Relaxed surfaces of Ag3SbO4 (P-43n)

Miller indices refer to the conventional cell with roughly a = 6.2 Å. A slab's termination, or an adsorbate's site, needn't be the most stable one. Unless it was free, the lattice is the bulk crystal's, which may come from another functional.

A (100) slab (24 Ag, 32 O and 8 Sb atoms), relaxed in r2SCAN:
64
Lattice="8.8681 0 0 0 8.8681 0 0 0 26.9414" pbc="T T F"
O 0.19 1.588 7.742
O 4.244 2.846 7.742
O 4.339 6.139 7.704
O 0.095 7.164 7.704
Ag 2.217 2.217 7.799
Sb 4.436 4.531 8.636
Sb 8.866 8.772 8.636
Ag 5.553 1.313 8.763
Ag 7.749 3.121 8.763
Ag 1.232 5.641 8.81
Ag 3.203 7.661 8.81
O 7.222 0.096 9.583
O 6.08 4.338 9.583
O 2.909 4.506 9.811
O 1.525 8.796 9.811
Ag 6.651 6.651 10.468
Ag 2.217 2.217 10.709
O 8.767 5.97 10.835
O 4.535 7.332 10.835
O 4.335 1.539 10.902
O 0.099 2.895 10.902
Ag 7.703 1.166 11.788
Ag 5.599 3.268 11.788
Ag 3.452 5.315 11.832
Ag 0.982 7.987 11.832
Sb 8.828 4.464 11.972
Sb 4.474 8.839 11.972
O 6.084 0.04 12.976
O 7.219 4.394 12.976
O 1.46 4.521 13.124
O 2.974 8.781 13.124
Ag 6.651 6.651 13.366
Ag 2.217 2.217 13.575
O 4.347 5.895 13.817
O 0.087 7.408 13.817
O 8.828 1.65 13.966
O 4.474 2.784 13.966
Sb 0.03 0.04 14.969
Sb 4.405 4.394 14.969
Ag 0.881 5.417 15.109
Ag 3.553 7.886 15.109
Ag 5.601 1.165 15.153
Ag 7.702 3.269 15.153
O 5.973 4.533 16.039
O 7.329 8.769 16.039
O 1.536 0.101 16.107
O 2.898 4.333 16.107
Ag 6.651 6.651 16.233
Ag 2.217 2.217 16.474
O 0.072 5.96 17.131
O 4.362 7.343 17.131
O 4.53 1.646 17.358
O 8.772 2.788 17.358
Ag 3.227 5.666 18.131
Ag 1.207 7.637 18.131
Ag 7.555 1.119 18.178
Ag 5.747 3.315 18.178
Sb 4.337 0.002 18.305
Sb 0.097 4.432 18.305
Ag 6.651 6.651 19.143
O 1.704 4.529 19.238
O 7.28 4.624 19.2
O 6.022 8.678 19.2
O 2.73 8.773 19.238

A (100) slab (12 Ag, 16 O and 4 Sb atoms), relaxed in r2SCAN with the first 11 atoms held:
32
Lattice="6.2707 0 0 0 6.2707 0 0 0 26.4695" pbc="T T F"
Ag 1.568 0 11.903
Ag 4.703 0 11.903
Sb 3.135 3.135 11.903
O 2.04 2.04 12.999
O 4.231 4.231 12.999
Ag 0 3.135 13.471
O 5.175 1.096 13.943
O 1.096 5.175 13.943
Sb 0 0 15.038
Ag 3.135 1.568 15.038
Ag 3.135 4.703 15.038
O 5.248 1.269 7.685
Ag 0 3.135 7.71
O 1.022 5.002 7.685
Sb 0 0 8.686
Ag 3.229 1.443 8.738
Ag 3.041 4.828 8.738
O 1.259 1.008 9.694
O 5.012 5.263 9.694
Ag 0 3.135 10.614
O 4.292 2.095 10.799
O 1.979 4.176 10.799
O 1.087 1.173 16.043
O 5.184 5.098 16.043
Ag 0 3.135 16.948
O 4.284 2.024 17.132
O 1.987 4.247 17.132
Ag 4.516 0.003 18.095
Ag 1.755 6.268 18.095
Sb 3.135 3.135 18.232
O 1.977 1.93 19.067
O 4.293 4.341 19.067

A (110) slab (18 Ag, 24 O and 6 Sb atoms), relaxed in r2SCAN:
48
Lattice="6.2707 0 0 0 8.8681 0 0 0 27.7022" pbc="T T F"
Ag 3.556 6.137 7.941
O 1.744 4.545 7.973
O 4.31 8.566 7.998
Ag 6.195 0.698 8.524
Ag 3.45 3.446 8.741
O 1.911 1.439 9.141
O 5.5 2.958 9.053
Sb 0.357 4.477 9.252
O 5.483 5.979 9.254
Sb 3.133 0.028 9.432
O 2.173 7.292 9.744
Ag 6.172 7.632 10.613
Ag 3.325 5.754 10.844
O 4.188 0.324 10.993
O 1.148 4.357 10.986
Ag 1.256 2.226 11.581
Ag 4.369 2.415 11.551
O 1.007 0.091 12.234
O 4.212 4.432 12.411
Ag 0.009 5.571 12.662
Ag 3.069 7.939 12.789
O 5.129 7.349 13.739
Sb 6.171 0.055 13.78
O 2.004 6.061 13.819
O 5.139 1.627 13.883
Sb 3.036 4.489 13.922
O 1.993 2.915 13.963
Ag 6.204 3.505 14.913
Ag 3.145 1.137 15.04
O 1.077 8.866 15.291
O 4.143 4.525 15.469
Ag 4.391 6.66 16.121
Ag 1.234 6.849 16.152
O 1.053 4.758 16.709
O 4.283 8.791 16.716
Ag 0.19 1.32 16.858
Ag 3.036 3.198 17.089
O 5.309 2.858 17.959
Sb 6.268 4.462 18.27
O 2.348 1.545 18.449
Sb 3.493 0.043 18.45
O 5.046 5.874 18.561
O 2.365 7.392 18.649
Ag 0.315 7.88 18.962
Ag 3.06 5.132 19.178
O 4.879 0.111 19.729
O 1.175 4.132 19.704
Ag 0.42 1.703 19.761

A (210) slab (24 Ag, 32 O and 8 Sb atoms), relaxed in r2SCAN with the first 29 atoms held:
64
Lattice="6.2707 0 0 0 14.0218 0 0 0 27.1553" pbc="T T F"
O 1.096 11.707 11.407
Ag 1.568 0 11.474
Ag 4.703 0 11.474
O 1.096 2.314 11.542
Ag 3.135 3.505 11.474
Sb 3.135 7.011 11.474
Ag 3.135 10.516 11.474
O 2.04 8.481 11.964
Ag 0 5.609 12.175
O 5.175 9.747 12.387
O 4.231 1.892 12.809
O 4.231 6.521 12.944
Sb 0 11.217 12.877
O 5.175 12.687 13.367
Ag 0 2.804 13.578
O 2.04 13.954 13.789
O 1.096 6.099 14.211
Sb 3.135 1.402 14.279
Ag 3.135 4.908 14.279
Ag 1.568 8.413 14.279
Ag 4.703 8.413 14.279
O 1.096 10.727 14.347
Ag 3.135 11.918 14.279
O 2.04 2.872 14.769
Ag 0 0 14.98
O 5.175 4.139 15.191
O 4.231 10.305 15.613
O 4.231 0.912 15.749
Sb 0 5.609 15.681
O 4.437 13.034 7.295
Ag 0.003 13.703 8.225
O 2.206 10.882 8.297
O 1.209 3.002 8.623
Sb 3.256 12.46 8.614
Ag 3.279 9.209 9.027
Ag 3.077 2.07 9.076
O 1.999 13.802 9.105
Ag 0.121 11.132 9.317
O 5.066 1.421 9.635
Sb 0.013 2.846 10.047
O 4.277 7.652 10.079
O 4.374 12.003 10.11
O 5.197 4.255 10.696
Ag 0.029 8.239 10.915
O 2.043 5.536 11.094
O 5.085 6.966 16.287
Ag 0.029 11.486 16.308
O 2.122 8.284 16.736
Ag 3.147 6.034 16.847
Ag 2.571 13.401 16.789
Ag 4.495 3.071 17.008
Ag 1.234 2.846 17.118
O 1.189 5.061 17.066
Sb 3.272 9.744 17.139
O 0.81 0.724 17.417
O 4.744 12.773 17.443
Ag 0.113 8.759 17.484
O 2.063 11.098 17.661
Sb 5.484 0.249 18.365
O 4.521 9.371 18.531
O 4.397 1.725 18.704
Ag 1.549 12.331 19.317
Ag 5.19 11.27 19.386
O 5.995 13.323 19.965

A (310) slab (36 Ag, 48 O and 12 Sb atoms), relaxed in r2SCAN with the first 38 atoms held:
96
Lattice="6.2707 0 0 0 19.8298 0 0 0 27.0868" pbc="T T F"
O 5.175 3.369 11.262
O 2.04 13.284 11.262
Ag 1.568 18.838 11.56
Ag 4.703 18.838 11.56
O 2.04 4.563 11.859
O 5.175 14.478 11.859
O 1.096 1.29 11.955
O 4.231 11.205 11.955
Ag 3.135 2.479 12.056
Ag 0 7.436 12.056
Sb 3.135 5.949 12.552
Sb 0 15.864 12.552
Ag 0 4.462 13.048
Ag 3.135 9.419 13.048
O 4.231 0.693 13.149
O 1.096 10.608 13.149
O 2.04 7.335 13.245
O 5.175 17.25 13.245
Ag 1.568 12.889 13.543
Ag 4.703 12.889 13.543
O 5.175 8.529 13.842
O 2.04 18.444 13.842
O 4.231 5.256 13.938
O 1.096 15.171 13.938
Ag 0 1.487 14.039
Ag 3.135 16.36 14.039
Sb 3.135 0 14.535
Sb 0 9.915 14.535
Ag 3.135 3.47 15.031
Ag 0 18.343 15.031
O 1.096 4.659 15.132
O 4.231 14.574 15.132
O 2.04 1.386 15.228
O 5.175 11.301 15.228
Ag 1.568 6.94 15.526
Ag 4.703 6.94 15.526
O 5.175 2.58 15.825
O 2.04 12.495 15.825
O 4.526 18.458 7.293
O 2.285 16.238 8.079
Ag 0.113 18.939 8.273
Sb 6.211 7.996 8.436
O 4.832 6.648 8.504
Sb 3.338 17.765 8.552
Ag 3.36 14.505 8.663
Ag 0.175 16.275 9.087
O 2.1 19.088 9.162
O 1.341 2.801 9.321
O 4.302 12.715 9.304
Ag 3.173 1.537 9.391
Ag 1.45 5.07 9.561
Ag 3.207 8.288 9.727
O 5.184 9.167 9.658
O 5.204 0.75 9.767
Ag 4.923 5.005 9.792
O 1.244 7.248 9.764
O 2.106 10.384 9.953
O 4.45 17.129 9.979
Ag 0.031 13.067 10.286
Sb 0.083 2.049 10.533
Sb 3.137 11.848 10.556
Ag 0.069 10.194 11.138
O 1.171 16.554 11.226
O 4.24 6.796 11.298
Ag 3.172 15.474 11.346
O 1.167 9.235 15.859
Ag 3.146 10.47 15.91
O 4.278 19.142 15.865
Ag 6.212 15.416 15.978
Sb 0.034 3.957 16.539
O 2.119 15.681 16.548
Sb 3.032 13.971 16.615
Ag 0.078 12.648 16.788
O 4.308 8.794 17.066
O 5.149 5.283 17.247
O 1.134 18.813 17.301
Ag 3.06 17.652 17.357
Ag 4.879 1.136 17.455
Ag 1.514 1.139 17.584
O 4.429 13.036 17.632
Ag 3.131 4.532 17.674
O 1.28 3.337 17.834
O 5.102 16.867 17.784
O 2.051 6.774 17.901
Ag 0.048 9.666 17.94
O 1.981 13.647 18.331
Sb 3.242 8.142 18.519
Ag 5.268 14.808 18.625
Sb 6.172 18.2 18.648
Ag 0.055 6.977 18.743
Ag 2.207 11.578 18.706
O 2.086 9.519 19.133
O 5.065 19.635 19.107
Ag 1.578 15.509 19.197
O 4.481 7.443 19.724
O 0.872 17.308 19.984
